Relaxed structures from a DFT study of a regular O atom near the interface of amorphous Al2O3 on amorphous InGaZn4O7

They can include metastable forms and reference structures, such as a clean host or a free molecule. Learned potentials proposed many of the starting structures, and made any amorphous part.

A reaction's end (Al52Ga11HIn11O155Zn44, charge +1), relaxed in r2SCAN:
274
Lattice="11 0 0 0 11 0 0 0 25.5228" pbc="T T T"
O 2.192 0.262 0.05
Zn 3.577 4.294 0.047
Al 3.618 1.315 0.059
O 5.502 3.818 0.136
Zn 0.562 1.274 0.197
Zn 2.374 6.81 0.241
O 8.605 7.763 0.161
Al 10.704 4.531 0.316
Zn 10.573 7.889 0.444
Zn 5.067 8.655 0.388
Ga 6.637 0.49 0.522
In 7.688 5.801 0.62
O 6.988 9.708 0.59
O 3.191 8.737 0.795
Zn 8.629 2.284 1.417
O 6.089 7.191 1.38
O 2.843 5.437 1.461
O 3.929 1.902 1.699
O 10.428 1.538 1.828
O 7.803 3.957 2.031
H 5.777 6.519 2.048
O 6.837 1.383 2.126
O 10.779 4.426 2.116
O 0.81 7.613 2.144
In 7.831 8.476 2.101
In 5.704 3.257 2.245
O 8.659 6.578 2.537
Zn 1.158 5.714 2.554
Zn 2.309 8.915 2.596
Zn 3.788 6.317 2.839
Zn 10.74 10.911 2.825
Ga 3.038 0.98 3.047
O 5.324 5.246 3.008
O 9.555 9.392 2.979
O 1.677 10.685 3.064
Zn 0.304 2.761 3.168
In 8.919 4.816 3.637
Zn 10.481 7.734 3.619
O 6.95 9.563 3.624
O 3.716 7.98 3.708
O 4.399 0.031 3.826
Zn 6.277 0.583 3.801
O 2.118 2.423 3.825
O 5.318 2.729 4.338
O 2.02 5.484 4.394
Zn 5.321 8.899 4.476
Ga 8.626 10.057 4.601
O 10.211 3.39 4.723
O 10.258 0.201 4.811
Zn 5.798 5.775 4.783
In 3.338 3.713 4.891
O 0.88 8.398 4.941
O 9.948 6.31 5.019
Zn 2.546 7.383 5.2
O 7.619 0.497 5.29
O 7.586 5.017 5.309
Zn 0.971 10.342 5.282
O 6.358 7.398 5.605
Zn 4.256 0.471 5.711
In 0.39 4.869 5.73
O 8.916 8.661 5.761
Zn 9.435 1.633 5.905
Ga 8.13 6.887 5.927
O 4.623 4.802 6.039
O 2.417 0.244 6.217
In 6.433 3.275 6.166
O 5.122 9.783 6.188
O 1.869 3.595 6.639
In 10.694 7.976 6.7
O 3.277 7.792 6.909
Zn 6.656 10.873 6.903
O 5.346 1.515 6.973
Zn 1.527 1.651 7.089
O 8.168 2.464 7.132
Zn 5.379 8.229 7.296
O 0.603 6.174 7.417
O 0.732 9.551 7.49
Zn 2.76 9.629 7.498
O 10.7 1.53 7.593
O 8.807 6.965 7.734
Zn 4.693 5.21 7.941
O 6.23 4.078 8.173
Zn 2.348 6.809 8.258
O 6.769 9.668 8.416
Zn 9.703 2.902 8.538
Ga 2.003 3.865 8.529
Zn 4.259 1.218 8.566
O 5.632 6.804 8.551
Zn 0.029 10.901 8.672
Zn 7.004 2.411 8.797
O 2.57 2.14 8.874
Zn 7.294 5.645 8.882
O 3.864 10.337 8.934
Zn 10.256 5.744 8.96
O 3.145 5.152 9.115
In 8.338 8.555 9.2
O 8.79 4.497 9.321
O 0.411 4.039 9.394
O 9.523 10.179 9.709
O 5.708 1.426 9.913
O 2.36 7.767 9.864
O 8.572 2.073 10.066
Zn 5.697 10.262 10.08
O 10.441 7.175 10.246
O 1.177 10.999 10.263
O 7.541 7.089 10.431
Zn 5.531 7.3 10.418
In 2.855 9.633 10.715
Ga 8.563 0.41 10.835
In 2.16 1.719 10.985
Ga 8.434 3.698 11.113
Ga 1.079 7.293 11.066
Zn 3.477 5.129 11.235
O 6.608 3.934 11.316
O 4.776 8.865 11.255
O 7.197 10.353 11.328
Ga 5.418 2.498 11.379
Zn 0.427 4.417 11.37
Zn 10.792 10.019 11.435
O 3.712 3.206 11.477
Zn 8.993 6.963 11.748
O 3.514 0.341 11.805
O 9.622 4.957 11.822
O 4.949 6.155 11.947
O 1.711 5.789 12.031
O 1.2 8.841 12.051
O 9.776 0.458 12.197
O 0.735 2.686 12.153
O 9.412 8.67 12.639
Zn 6.478 5.315 12.769
O 8.455 2.667 12.866
Zn 4.743 7.857 12.992
Zn 7.744 9.585 13.019
O 5.654 1.637 13.104
Ga 10.193 2.018 13.144
Al 4.147 0.537 13.411
O 8.015 6.241 13.594
Zn 0.014 8.592 13.7
Zn 9.676 5.284 13.786
O 3.012 7.535 13.865
Al 2.008 6.075 14.017
Ga 7.122 2.431 14.105
Zn 1.595 2.683 14.14
Zn 4.326 3.271 14.062
O 6.354 8.321 14.099
O 2.734 4.43 14.207
O 0.219 6.67 14.206
O 3.219 1.667 14.286
O 6.194 4.081 14.322
O 4.239 9.982 14.32
O 0.23 1.245 14.4
O 10.517 3.717 14.379
O 7.211 10.64 14.593
O 1.248 9.621 14.836
Al 2.867 8.919 14.936
Al 7.585 7.311 14.966
Al 5.795 9.757 15.251
Al 0.378 0 15.548
O 7.81 1.889 15.747
O 9.068 7.818 15.826
O 9.723 10.416 15.941
Al 8.138 0.179 15.962
O 4.353 5.696 15.998
O 1.815 6 15.964
Al 0.178 6.708 16.038
O 4.599 3.247 16.144
Al 10.758 3.762 16.101
Al 2.961 4.442 16.131
Al 5.901 4.773 16.051
O 1.497 3.252 16.243
O 6.84 6.365 16.227
O 5.329 0.15 16.544
O 10.101 5.406 16.567
O 3.201 8.406 16.581
O 6.379 8.891 16.694
O 7.395 4.141 16.976
Al 9.743 8.962 16.961
O 0.907 0.529 17.059
Al 4.839 1.777 17.088
O 0.34 8.181 17.062
O 9.856 2.847 17.235
Al 3.529 6.489 17.405
Al 1.621 1.992 17.518
Al 7.963 2.519 17.519
Al 8.544 5.364 17.521
O 7.743 0.014 17.711
Al 6.433 7.451 17.794
Al 1.933 8.64 17.817
O 3.289 1.528 17.927
O 3.074 4.721 17.918
Al 6.087 10.236 17.969
O 6.168 2.314 18.193
O 5.038 6.543 18.435
O 7.792 6.593 18.565
O 2.434 7.188 18.622
O 9.482 9.419 18.663
O 2.217 10.022 18.83
O 1.099 2.928 18.92
O 8.787 1.893 19.096
Al 10.2 3.063 19.093
O 9.181 4.566 19.077
O 5.997 8.81 19.077
Al 8.942 0.13 19.231
Al 3.327 0.332 19.236
O 5.086 0.113 19.317
Al 2.518 4.168 19.469
Al 5.75 3.075 19.709
O 6.464 4.669 20.046
O 3.948 3.085 20.101
O 1.147 5.278 20.062
Al 8.192 5.606 20.137
Al 5.202 5.908 20.077
O 0.733 8.388 20.146
Al 10.005 8.486 20.056
O 10.678 0.234 20.262
Al 2.03 6.943 20.328
Al 1.187 10.123 20.411
O 9.347 6.972 20.466
O 3.579 5.559 20.637
Al 5.052 8.619 20.567
O 7.759 10.791 20.553
Al 6.102 0.318 20.841
O 2.453 0.403 20.782
O 10.531 3.019 20.942
O 3.318 8.316 20.979
O 5.919 2.042 21.139
O 5.861 7.132 21.196
Al 0.582 4.346 21.413
O 9.523 9.167 21.645
Al 10.743 1.413 21.659
O 5.314 9.958 21.665
Al 4.28 2.6 21.84
O 8.372 5.522 22.015
O 2.188 3.749 22.058
O 1.839 6.611 22.144
Al 9.029 7.274 22.186
Al 8.409 10.47 22.221
O 0.97 10.028 22.356
O 9.238 1.113 22.525
Al 3.296 5.31 22.507
Al 2.362 0.286 22.569
Al 2.977 8.049 22.743
O 3.979 1.111 22.761
O 4.725 4.059 22.807
O 1.072 1.578 22.927
O 6.843 0.292 23.021
O 10.804 4.791 22.961
O 7.637 7.911 23.014
Al 5.981 7.191 23.091
O 4.215 6.807 23.176
Al 8.971 4.532 23.299
O 10.434 7.47 23.279
O 7.56 3.346 23.393
Al 10.619 9.29 23.364
Al 5.078 10.547 23.386
O 3.266 9.819 23.506
Al 7.906 1.628 23.563
Al 0.805 6.335 23.648
Al 1.647 3.213 23.758
O 8.972 9.934 23.893
Al 6.051 4.19 23.991
O 2.309 5.074 24.119
O 5.761 8.835 24.114
O 6.55 5.851 24.231
O 1.937 7.837 24.224
Al 7.707 8.88 24.547
O 3.02 2.669 24.724
Al 2.125 9.526 25.02
O 5.04 0.369 25.108
O 0.414 3.107 25.101
O 9.112 4.686 25.078
O 0.305 9.526 25.081
O 8.022 1.444 25.293
O 0.362 6.115 25.441

A reaction's end (Al52Ga11HIn11O155Zn44, charge +1), relaxed in r2SCAN:
274
Lattice="11 0 0 0 11 0 0 0 25.5228" pbc="T T T"
O 2.184 0.303 0.008
Al 3.618 1.336 0.04
Zn 3.613 4.382 0.057
Zn 0.558 1.311 0.164
O 5.603 3.955 0.188
O 8.596 7.714 0.191
Zn 5.03 8.713 0.265
Al 10.654 4.573 0.369
Zn 2.285 6.888 0.367
Zn 10.548 7.899 0.437
Ga 6.646 0.466 0.473
In 7.452 5.791 0.547
O 7.055 9.718 0.548
O 3.177 8.816 0.801
O 5.915 7.289 1.225
Zn 8.665 2.148 1.46
O 3.054 5.549 1.517
O 3.959 1.887 1.691
O 10.47 1.466 1.83
O 6.82 1.257 2.123
In 7.712 8.383 2.075
O 7.851 3.725 2.153
O 10.821 4.477 2.168
O 0.898 7.562 2.152
In 5.755 3.138 2.273
Zn 4.471 6.633 2.314
Zn 1.371 5.651 2.608
O 8.061 6.352 2.564
Zn 2.414 8.87 2.645
Zn 10.742 10.796 2.762
H 6.535 5.652 2.891
O 9.553 9.245 2.94
Ga 3.045 0.963 3.032
O 5.644 5.247 3.117
O 1.697 10.633 3.071
Zn 0.285 2.737 3.164
In 8.913 4.749 3.644
Zn 10.645 7.75 3.664
O 3.822 7.874 3.678
O 6.966 9.476 3.653
O 4.4 0.011 3.819
Zn 6.306 0.417 3.771
O 2.102 2.388 3.8
O 5.233 2.771 4.347
O 1.992 5.411 4.472
Zn 5.324 8.838 4.529
Ga 8.662 9.978 4.581
O 10.201 3.325 4.747
O 10.275 0.124 4.758
In 3.281 3.678 4.927
O 9.943 6.279 4.888
Zn 5.725 5.788 5.012
O 0.987 8.366 4.983
Zn 2.651 7.245 5.144
Zn 1.049 10.339 5.179
O 7.644 0.426 5.269
O 7.591 5 5.371
Zn 4.273 0.474 5.695
In 0.35 4.833 5.736
O 6.404 7.415 5.68
O 8.984 8.617 5.769
Zn 9.44 1.57 5.88
Ga 8.178 6.854 5.922
O 4.547 4.77 6.111
O 2.432 0.228 6.201
In 6.432 3.245 6.166
O 5.112 9.775 6.204
O 1.829 3.543 6.653
In 10.759 7.99 6.728
O 3.31 7.742 6.88
Zn 6.673 10.852 6.897
O 5.356 1.493 6.97
Zn 1.516 1.598 7.102
O 8.156 2.395 7.121
Zn 5.406 8.231 7.347
O 0.596 6.148 7.399
Zn 2.804 9.59 7.453
O 10.683 1.483 7.58
O 0.79 9.523 7.558
O 8.84 6.934 7.732
Zn 4.687 5.154 8.02
O 6.238 4.044 8.171
Zn 2.367 6.79 8.238
O 6.784 9.636 8.413
Zn 9.693 2.868 8.522
Ga 1.986 3.83 8.531
Zn 4.258 1.19 8.562
O 5.63 6.767 8.572
Zn 0.041 10.88 8.687
Zn 7.006 2.374 8.794
O 2.57 2.11 8.879
Zn 7.298 5.627 8.874
O 3.88 10.306 8.921
Zn 10.252 5.722 8.952
O 3.111 5.125 9.135
In 8.366 8.526 9.192
O 8.785 4.47 9.308
O 0.393 4.007 9.389
O 9.524 10.163 9.713
O 5.703 1.409 9.912
O 2.369 7.744 9.851
O 8.572 2.055 10.064
Zn 5.703 10.244 10.083
O 10.44 7.162 10.233
O 1.181 10.992 10.279
O 7.55 7.077 10.429
Zn 5.543 7.284 10.433
In 2.858 9.618 10.698
Ga 8.565 0.395 10.836
In 2.166 1.708 10.999
Ga 1.08 7.28 11.049
Ga 8.432 3.686 11.103
O 6.606 3.925 11.311
Zn 3.468 5.12 11.252
O 4.777 8.85 11.254
O 7.191 10.354 11.336
Ga 5.419 2.487 11.376
Zn 0.422 4.407 11.363
Zn 10.797 10.013 11.442
O 3.715 3.197 11.48
Zn 8.997 6.956 11.748
O 3.523 0.324 11.799
O 9.617 4.949 11.813
O 1.702 5.782 12.03
O 4.946 6.144 11.959
O 1.203 8.824 12.04
O 9.776 0.449 12.201
O 0.733 2.681 12.155
O 9.415 8.664 12.636
Zn 6.481 5.306 12.769
O 8.454 2.662 12.862
Zn 4.744 7.853 12.996
Zn 7.75 9.584 13.02
O 5.654 1.634 13.104
Ga 10.19 2.014 13.142
Al 4.147 0.534 13.407
O 8.016 6.239 13.593
Zn 0.021 8.588 13.692
Zn 9.675 5.28 13.779
O 3.011 7.536 13.866
Al 2.002 6.077 14.017
Ga 7.12 2.43 14.103
Zn 1.589 2.688 14.142
Zn 4.322 3.27 14.062
O 6.361 8.327 14.096
O 2.73 4.434 14.205
O 0.213 6.668 14.202
O 3.213 1.667 14.27
O 6.191 4.08 14.322
O 4.241 9.981 14.322
O 0.227 1.245 14.401
O 10.511 3.715 14.38
O 7.218 10.651 14.588
O 1.248 9.622 14.831
Al 2.868 8.919 14.938
Al 7.591 7.314 14.963
Al 5.803 9.767 15.244
Al 0.377 10.999 15.546
O 7.81 1.9 15.747
O 9.08 7.813 15.825
O 9.72 10.419 15.938
Al 8.141 0.192 15.96
Al 5.898 4.782 16.049
O 4.348 5.705 15.994
O 1.807 6.011 15.961
Al 0.166 6.719 16.035
O 4.591 3.255 16.142
Al 10.751 3.766 16.102
Al 2.957 4.451 16.127
O 1.492 3.258 16.24
O 6.835 6.376 16.223
O 5.332 0.166 16.535
O 10.098 5.41 16.568
O 3.197 8.412 16.586
O 6.399 8.909 16.687
O 7.393 4.152 16.975
Al 9.742 8.968 16.962
O 0.907 0.528 17.057
Al 4.836 1.789 17.092
O 0.34 8.191 17.066
O 9.853 2.85 17.239
Al 3.522 6.504 17.4
Al 1.612 1.998 17.514
Al 7.958 2.528 17.523
Al 8.54 5.374 17.522
O 7.744 0.041 17.711
Al 6.43 7.466 17.788
Al 1.931 8.653 17.826
O 3.282 1.541 17.924
O 3.064 4.739 17.912
Al 6.088 10.257 17.959
O 6.16 2.339 18.197
O 5.035 6.556 18.426
O 7.788 6.607 18.563
O 2.432 7.2 18.628
O 9.48 9.437 18.66
O 2.225 10.037 18.839
O 1.093 2.942 18.912
O 8.781 1.912 19.107
Al 10.198 3.076 19.099
O 9.18 4.58 19.077
O 5.976 8.831 19.06
Al 8.947 0.149 19.232
Al 3.327 0.355 19.241
O 5.089 0.144 19.298
Al 2.5 4.181 19.456
Al 5.733 3.104 19.711
O 3.927 3.11 20.09
O 6.457 4.694 20.056
O 1.147 5.287 20.079
Al 8.197 5.62 20.14
Al 5.199 5.939 20.073
O 0.733 8.408 20.15
Al 10.006 8.505 20.054
O 10.682 0.252 20.262
Al 2.033 6.958 20.337
Al 1.19 10.142 20.417
O 9.346 6.992 20.459
O 7.76 10.805 20.549
O 3.582 5.587 20.644
Al 5.03 8.657 20.552
O 2.45 0.43 20.793
Al 6.107 0.354 20.823
O 10.544 3.03 20.947
O 3.306 8.341 20.984
O 5.886 2.068 21.138
O 5.861 7.178 21.175
Al 0.587 4.355 21.435
O 9.526 9.18 21.645
O 5.288 10.01 21.631
Al 10.753 1.427 21.671
Al 4.229 2.626 21.833
O 8.409 5.526 22.013
O 2.202 3.757 22.076
O 1.837 6.631 22.153
Al 9.048 7.28 22.185
Al 8.408 10.481 22.22
O 0.956 10.064 22.365
O 9.246 1.119 22.525
Al 3.298 5.338 22.513
Al 2.349 0.313 22.587
O 3.956 1.147 22.786
O 4.71 4.065 22.812
Al 2.972 8.068 22.756
O 6.844 0.324 23
O 1.067 1.612 22.963
O 10.816 4.793 22.992
Al 5.978 7.235 23.049
O 7.658 7.907 23.021
O 4.218 6.835 23.162
Al 8.975 4.563 23.335
O 10.447 7.482 23.288
O 7.57 3.361 23.387
Al 10.618 9.304 23.365
Al 5.076 10.578 23.356
O 3.254 9.838 23.5
Al 7.916 1.645 23.554
Al 0.828 6.35 23.675
Al 1.649 3.272 23.799
O 8.976 9.941 23.891
Al 6.054 4.192 23.954
O 5.773 8.897 24.033
O 2.308 5.101 24.127
O 6.531 5.858 24.122
O 1.947 7.846 24.252
Al 7.732 8.87 24.555
O 3.042 2.743 24.773
Al 2.113 9.552 25.022
O 5.036 0.383 25.087
O 0.403 3.161 25.143
O 9.059 4.74 25.123
O 0.295 9.534 25.095
O 8.019 1.461 25.282
O 0.36 6.131 25.462

A reaction's end (Al52Ga11HIn11O155Zn44, charge +1), relaxed in r2SCAN:
274
Lattice="11 0 0 0 11 0 0 0 25.5228" pbc="T T T"
Zn 3.568 4.366 0.046
Al 3.6 1.319 0.052
Zn 0.534 1.312 0.205
O 5.538 3.9 0.2
O 8.552 7.694 0.184
Zn 4.927 8.907 0.234
Al 10.701 4.559 0.334
Zn 2.262 6.948 0.332
Zn 10.531 7.894 0.425
Ga 6.654 0.478 0.489
O 7.051 9.719 0.548
In 7.601 5.674 0.634
O 3.088 8.853 0.781
O 2.9 5.547 1.425
Zn 8.637 2.205 1.458
O 5.62 7.617 1.614
O 3.947 1.84 1.704
O 10.443 1.524 1.85
O 6.855 1.294 2.12
O 7.79 3.846 2.071
O 10.782 4.485 2.134
O 0.823 7.602 2.132
In 7.824 8.47 2.083
In 5.707 3.142 2.292
H 5.415 8.214 2.356
Zn 4.242 6.425 2.478
O 8.108 6.447 2.534
Zn 1.273 5.705 2.592
Zn 2.346 8.901 2.646
Zn 10.75 10.883 2.842
O 9.568 9.323 2.971
Ga 3.046 0.945 3.077
O 1.678 10.673 3.052
Zn 0.321 2.781 3.174
O 4.893 4.855 3.322
In 8.895 4.798 3.626
O 6.944 9.533 3.633
Zn 10.611 7.783 3.687
O 3.775 7.924 3.669
O 2.159 2.445 3.794
O 4.4 10.961 3.833
Zn 6.3 0.583 3.853
O 5.476 2.494 4.398
O 1.961 5.481 4.432
Zn 5.28 8.944 4.544
Ga 8.631 10.008 4.608
O 10.198 3.36 4.713
In 3.417 3.837 4.702
O 10.269 0.151 4.805
Zn 5.77 5.752 4.828
O 9.94 6.288 4.881
O 0.957 8.391 4.981
Zn 2.615 7.298 5.146
O 7.58 5.016 5.317
Zn 0.991 10.341 5.35
O 7.648 0.415 5.351
O 6.356 7.391 5.597
Zn 4.324 0.564 5.699
In 0.37 4.846 5.725
O 8.966 8.61 5.745
Zn 9.449 1.59 5.911
Ga 8.14 6.867 5.912
O 4.661 4.678 6.091
O 2.477 0.283 6.186
In 6.458 3.241 6.193
O 5.051 9.783 6.258
O 1.857 3.614 6.638
In 10.732 7.991 6.741
O 3.307 7.739 6.874
Zn 6.654 10.82 6.947
Zn 1.559 1.685 7.031
O 5.417 1.472 7.055
O 8.208 2.454 7.137
Zn 5.41 8.176 7.308
O 0.589 6.169 7.402
Zn 2.896 9.628 7.406
O 0.8 9.584 7.452
O 10.737 1.52 7.575
O 8.825 6.944 7.718
Zn 4.694 5.123 7.98
O 6.253 4.03 8.216
Zn 2.373 6.795 8.235
O 6.777 9.58 8.421
Zn 9.721 2.886 8.53
Ga 1.992 3.858 8.512
Zn 4.258 1.21 8.594
O 5.625 6.743 8.559
Zn 0.081 10.906 8.66
Zn 7.016 2.349 8.794
O 2.581 2.142 8.883
Zn 7.292 5.61 8.897
Zn 10.254 5.73 8.948
O 3.88 10.323 8.942
O 3.132 5.14 9.129
In 8.374 8.52 9.232
O 8.801 4.48 9.327
O 0.408 4.032 9.396
O 9.553 10.17 9.68
O 2.335 7.766 9.834
O 5.721 1.392 9.941
O 8.588 2.053 10.064
Zn 5.701 10.23 10.075
O 10.422 7.18 10.224
O 1.186 10.999 10.271
O 7.539 7.056 10.439
Zn 5.532 7.278 10.415
In 2.856 9.621 10.698
Ga 8.579 0.384 10.814
In 2.173 1.719 10.986
Ga 1.066 7.286 11.043
Ga 8.442 3.686 11.104
Zn 3.47 5.121 11.229
O 4.771 8.842 11.249
O 6.618 3.923 11.322
O 7.23 10.294 11.292
Ga 5.431 2.488 11.383
Zn 0.428 4.408 11.365
Zn 10.808 10.02 11.427
O 3.728 3.2 11.506
O 3.512 0.326 11.806
O 9.625 4.951 11.824
Zn 8.99 6.944 11.756
O 1.703 5.791 12.024
O 4.944 6.141 11.951
O 1.2 8.826 12.041
O 0.733 2.676 12.149
O 9.769 0.435 12.2
O 9.416 8.651 12.637
Zn 6.481 5.309 12.763
O 8.46 2.659 12.865
Zn 4.742 7.846 12.986
Zn 7.757 9.58 13.012
O 5.66 1.624 13.109
Ga 10.192 2.002 13.133
Al 4.142 0.538 13.409
O 8.014 6.231 13.6
Zn 0.02 8.586 13.69
Zn 9.677 5.278 13.786
O 3.012 7.536 13.863
Zn 4.318 3.277 14.038
Al 2.005 6.079 14.008
Ga 7.122 2.429 14.1
Zn 1.588 2.687 14.136
O 6.353 8.318 14.092
O 2.727 4.436 14.204
O 0.218 6.667 14.21
O 3.215 1.672 14.279
O 6.189 4.076 14.317
O 4.237 9.982 14.317
O 0.228 1.241 14.396
O 10.523 3.716 14.377
O 7.219 10.634 14.585
O 1.246 9.62 14.831
Al 2.867 8.92 14.931
Al 7.582 7.311 14.961
Al 5.796 9.757 15.235
Al 0.376 10.997 15.543
O 7.807 1.889 15.745
O 9.056 7.822 15.83
O 9.721 10.419 15.942
Al 8.137 0.181 15.957
Al 5.896 4.773 16.042
O 4.354 5.704 15.992
O 1.822 6.013 15.969
Al 0.182 6.71 16.04
O 4.592 3.253 16.137
Al 10.755 3.767 16.097
Al 2.965 4.445 16.122
O 1.494 3.259 16.24
O 6.841 6.365 16.228
O 5.331 0.161 16.527
O 10.099 5.412 16.566
O 3.196 8.415 16.58
O 6.363 8.893 16.685
O 7.391 4.145 16.968
Al 9.737 8.965 16.96
O 0.908 0.528 17.053
Al 4.834 1.783 17.08
O 0.335 8.187 17.061
O 9.855 2.849 17.231
Al 3.515 6.5 17.391
Al 1.613 1.997 17.508
Al 7.96 2.525 17.512
Al 8.531 5.377 17.51
O 7.738 0.013 17.707
Al 6.424 7.458 17.788
Al 1.926 8.651 17.812
O 3.281 1.536 17.919
O 3.071 4.732 17.91
Al 6.077 10.242 17.949
O 6.161 2.325 18.19
O 5.024 6.562 18.43
O 7.782 6.601 18.565
O 2.421 7.198 18.617
O 9.478 9.423 18.664
O 2.205 10.03 18.833
O 1.093 2.934 18.912
O 8.781 1.898 19.089
Al 10.194 3.069 19.085
O 9.17 4.571 19.068
O 5.994 8.824 19.071
Al 8.938 0.135 19.224
Al 3.313 0.343 19.23
O 5.074 0.127 19.287
Al 2.507 4.174 19.451
Al 5.734 3.096 19.699
O 6.453 4.686 20.045
O 3.935 3.105 20.087
O 1.147 5.279 20.063
Al 8.184 5.607 20.131
Al 5.195 5.931 20.072
Al 9.995 8.488 20.058
O 0.723 8.398 20.161
O 10.67 0.243 20.265
Al 2.026 6.952 20.323
Al 1.177 10.134 20.413
O 9.34 6.971 20.467
O 7.75 10.813 20.548
O 3.578 5.579 20.638
Al 5.042 8.64 20.556
Al 6.092 0.347 20.795
O 2.448 0.414 20.786
O 10.527 3.024 20.936
O 3.312 8.334 20.973
O 5.893 2.061 21.129
O 5.853 7.157 21.196
Al 0.592 4.337 21.412
O 9.496 9.173 21.641
O 5.302 9.999 21.631
Al 10.737 1.423 21.663
Al 4.245 2.634 21.833
O 2.212 3.74 22.05
O 8.362 5.516 22.02
O 1.835 6.624 22.136
Al 9.02 7.264 22.185
Al 8.389 10.491 22.218
O 0.942 10.061 22.368
O 9.228 1.129 22.529
Al 3.288 5.331 22.502
Al 2.344 0.314 22.576
Al 2.965 8.065 22.737
O 3.964 1.143 22.773
O 4.723 4.083 22.814
O 1.064 1.613 22.931
O 6.825 0.328 23.02
O 10.808 4.787 22.956
O 7.634 7.872 23.036
Al 5.959 7.216 23.088
O 4.203 6.826 23.173
Al 8.985 4.534 23.3
O 10.426 7.471 23.27
Al 10.588 9.293 23.345
Al 5.067 10.592 23.338
O 7.54 3.377 23.403
O 3.254 9.836 23.483
Al 7.892 1.658 23.554
Al 0.814 6.343 23.646
Al 1.664 3.244 23.774
O 8.943 9.928 23.88
Al 6.032 4.211 24.008
O 2.286 5.081 24.094
O 5.761 8.879 24.055
O 1.915 7.863 24.209
O 6.484 5.891 24.303
Al 7.703 8.857 24.548
O 3.06 2.719 24.746
Al 2.053 9.57 24.981
O 5.014 0.32 25.121
O 0.436 3.144 25.127
O 9.108 4.684 25.084
O 0.247 9.529 25.075
O 8.015 1.473 25.28
O 0.344 6.14 25.43
O 2.145 0.316 25.472
